Relaxed surfaces of CaPtGa2 (Cmcm)

Miller indices refer to the conventional cell with roughly a = 4.2 Å, b = 10.6 Å, c = 7.0 Å. A slab's termination, or an adsorbate's site, needn't be the most stable one. Unless it was free, the lattice is the bulk crystal's, which may come from another functional.

A (010) slab (4 Ca, 8 Ga and 4 Pt atoms), relaxed in RPBE:
16
Lattice="4.3129 0 0 0 7.2059 0 0 0 24.0324" pbc="T T F"
Ca 0 5.404 7.687
Ga 2.156 0.435 8.405
Ga 2.156 3.168 8.405
Pt 0 1.801 8.976
Pt 2.156 5.404 9.806
Ga 0 3.97 10.546
Ga 0 6.838 10.546
Ca 2.156 1.801 11.324
Ca 2.156 5.404 12.708
Ga 0 0.368 13.486
Ga 0 3.235 13.486
Pt 2.156 1.801 14.226
Pt 0 5.404 15.056
Ga 2.156 4.038 15.628
Ga 2.156 6.771 15.628
Ca 0 1.801 16.346

A (010) slab with C added as an adsorbate (1 C, 8 Ca, 16 Ga and 8 Pt atoms), relaxed in RPBE with the first 16 atoms held:
33
Lattice="4.3129 7.2059 0 -4.3129 7.2059 0 0 0 24.0324" pbc="T T F"
Ca 0 5.404 6.437
Ca 0 12.61 6.437
Ga -2.156 7.641 7.155
Ga 2.156 7.641 7.155
Ga -2.156 10.374 7.155
Ga 2.156 10.374 7.155
Pt 0 1.801 7.726
Pt 0 9.007 7.726
Pt -2.156 5.404 8.556
Pt 2.156 5.404 8.556
Ga 0 3.97 9.296
Ga 0 6.838 9.296
Ga 0 11.176 9.296
Ga 0 14.044 9.296
Ca -2.156 9.007 10.074
Ca 2.156 9.007 10.074
Ca 2.138 5.35 11.513
Ca -2.137 5.351 11.514
Ga 0.001 7.629 12.013
Ga 0.003 10.36 12.162
Ga 0 0.245 12.282
Ga 0 3.111 12.512
Pt -2.157 8.889 12.936
Pt 2.155 8.89 12.932
Pt -0.007 5.767 13.835
Pt -0.006 12.375 13.883
Ga -2.321 6.71 14.454
Ga 2.31 6.711 14.455
Ga -2.124 3.84 14.637
Ga 2.118 3.84 14.633
C 0 3.927 14.626
Ca 0.002 8.791 15.025
Ca -0.006 1.636 15.334

A (010) slab with C added as an adsorbate (1 C, 8 Ca, 16 Ga and 8 Pt atoms), relaxed in RPBE with the first 16 atoms held:
33
Lattice="4.3129 7.2059 0 -4.3129 7.2059 0 0 0 24.0324" pbc="T T F"
Ca 0 5.404 6.437
Ca 0 12.61 6.437
Ga -2.156 7.641 7.155
Ga 2.156 7.641 7.155
Ga -2.156 10.374 7.155
Ga 2.156 10.374 7.155
Pt 0 1.801 7.726
Pt 0 9.007 7.726
Pt -2.156 5.404 8.556
Pt 2.156 5.404 8.556
Ga 0 3.97 9.296
Ga 0 6.838 9.296
Ga 0 11.176 9.296
Ga 0 14.044 9.296
Ca -2.156 9.007 10.074
Ca 2.156 9.007 10.074
Ca -2.156 5.363 11.522
Ca 2.156 5.446 11.522
Ga -0.004 0.372 12.285
Ga -0.004 3.231 12.285
Ga 0.004 7.578 12.285
Ga 0.004 10.437 12.285
Pt 2.156 9.007 12.894
Pt -2.156 9.007 12.969
Pt 0 5.404 13.914
Pt 0 12.61 13.914
Ga -2.156 3.845 14.546
Ga 2.156 4.058 14.473
Ga -2.156 6.751 14.473
Ga 2.156 6.963 14.546
C 2.156 9.007 15.209
Ca 0.185 1.801 15.376
Ca -0.185 9.007 15.376

A (010) slab (8 Ca, 16 Ga and 8 Pt atoms), relaxed in RPBE with the first 16 atoms held:
32
Lattice="4.3129 7.2059 0 -4.3129 7.2059 0 0 0 24.0324" pbc="T T F"
Ca 0 5.404 6.437
Ca 0 12.61 6.437
Ga -2.156 7.641 7.155
Ga 2.156 7.641 7.155
Ga -2.156 10.374 7.155
Ga 2.156 10.374 7.155
Pt 0 1.801 7.726
Pt 0 9.007 7.726
Pt -2.156 5.404 8.556
Pt 2.156 5.404 8.556
Ga 0 3.97 9.296
Ga 0 6.838 9.296
Ga 0 11.176 9.296
Ga 0 14.044 9.296
Ca -2.156 9.007 10.074
Ca 2.156 9.007 10.074
Ca -2.155 5.408 11.465
Ca 2.157 5.409 11.464
Ga 0.001 0.374 12.215
Ga 0.001 3.241 12.217
Ga 0.001 7.581 12.216
Ga 0 10.448 12.217
Pt -2.155 9.016 12.967
Pt 2.157 9.016 12.965
Pt 0.001 5.412 13.782
Pt 0.001 12.621 13.783
Ga -2.157 4.038 14.42
Ga 2.158 4.038 14.417
Ga -2.155 6.788 14.416
Ga 2.156 6.788 14.419
Ca 0 1.809 15.107
Ca 0.002 9.014 15.106

A (010) slab with CO added as an adsorbate (1 C, 8 Ca, 16 Ga, 1 O and 8 Pt atoms), relaxed in RPBE with the first 16 atoms held:
34
Lattice="4.3129 7.2059 0 -4.3129 7.2059 0 0 0 24.0324" pbc="T T F"
Ca 0 5.404 6.437
Ca 0 12.61 6.437
Ga -2.156 7.641 7.155
Ga 2.156 7.641 7.155
Ga -2.156 10.374 7.155
Ga 2.156 10.374 7.155
Pt 0 1.801 7.726
Pt 0 9.007 7.726
Pt -2.156 5.404 8.556
Pt 2.156 5.404 8.556
Ga 0 3.97 9.296
Ga 0 6.838 9.296
Ga 0 11.176 9.296
Ga 0 14.044 9.296
Ca -2.156 9.007 10.074
Ca 2.156 9.007 10.074
Ca -2.154 5.397 11.468
Ca 2.159 5.414 11.467
Ga 0.002 0.376 12.227
Ga 0.002 3.23 12.228
Ga 0.005 7.582 12.248
Ga 0.005 10.437 12.248
Pt 2.165 9.011 12.935
Pt -2.152 9.011 12.989
Pt -0.01 5.389 13.788
Pt -0.01 12.63 13.789
Ga -2.187 3.999 14.427
Ga 2.163 4.037 14.392
Ga -2.149 6.78 14.393
Ga 2.125 6.817 14.421
Ca -0.002 1.805 15.179
Ca 0.045 9.016 15.244
C 2.009 9.069 16.774
O 3.025 9.07 17.393
